Tetragonal Zr4MgSn from first principles

This crystal was modelled from Zr4AlSn (I422; itself a constructed crystal) by replacing Al by Mg.

Our DFT code relaxed the cell in r2SCAN, with our DFT code's soft PAW datasets, plane waves to 500 eV, Gaussian smearing of 0.1 eV. A copy was also relaxed with PBEsol (our DFT code).

Computing times, on virtual CPUs of a shared AMD EPYC server
Method | k-points | One run
r2SCAN (our DFT code) | 8×8×8 | 59 s on 1 CPU
PBEsol (our DFT code) | 8×8×8 | 39 s on 1 CPU
mBEEF (VASP) | 8×8×8 | not given
SCAN (VASP) | 8×8×8 | not given
HSE06 (our DFT code) | 7×7×7 | 64 s on 6 CPUs
One run is the wall time to compute the 6-atom cell from scratch, at fixed geometry with those k-points, plus any analysis of its bands, orbitals and charges, which differs between methods.

The plasma energy is the unscreened one, from the bands' slopes on the Fermi surface, which was sampled on a fine grid of its own, and not on the k-mesh. It is not the plasmon's energy, which is shifted by transitions between bands. Among metals that have been measured, Drude fits to optical data mostly come within 10% of such values for simple and noble metals. They are up to about 40% lower for transition metals and their compounds, and lower still for strongly correlated ones. The mean over directions is a root mean square. The resistivity is only the part that phonons cause in a perfect, ordered crystal, by the Boltzmann equation with harmonic phonons and no thermal expansion. In tests, half of 74 compounds measured 1.1 to 2 times r2SCAN's value, or 1.2 to 2.1 times PBEsol's, in part from their defects. A quarter measured more, carbides often several times as much, and a few about a third less than was computed. With a mean free path under about 3 nm a real metal's resistivity begins to saturate. That is left out, and may be why PBEsol puts titanium's and vanadium's about 25% high. Vanadium's is 60% high in r2SCAN, which makes its coupling too strong. The mean over directions is the inverse of the mean conductivity, and is near a polycrystal's value.

data_Zr4MgSn
_symmetry_space_group_name_H-M 'I422'
_symmetry_Int_Tables_number 97
_cell_length_a 6.965
_cell_length_b 6.965
_cell_length_c 5.615
_cell_angle_alpha 90
_cell_angle_beta 90
_cell_angle_gamma 90
loop_
_atom_site_label
_atom_site_fract_x
_atom_site_fract_y
_atom_site_fract_z
Mg1 0 0 0
Zr1 0.353 0.147 0.25
Sn1 0 0 0.5

Formation energy (eV/atom): r2SCAN gives −0.176, PBEsol gives −0.153
Volume per atom (Å³): r2SCAN gives 22.70, PBEsol gives 21.96
Resistivity from phonons at 300 K (mean over directions), in μΩ cm: r2SCAN gives 84.9, PBEsol gives 97.3
Drude plasma energy (mean over directions), in eV: r2SCAN gives 2.58, PBEsol gives 2.56

It has no band gap in r2SCAN, and the states at the Fermi level are mainly Zr d. It has none in HSE06 either.

At 0 K, r2SCAN finds no imaginary vibration in a supercell of 48 atoms, though the machine-learned potential PET-OMat-S finds it unstable against strain.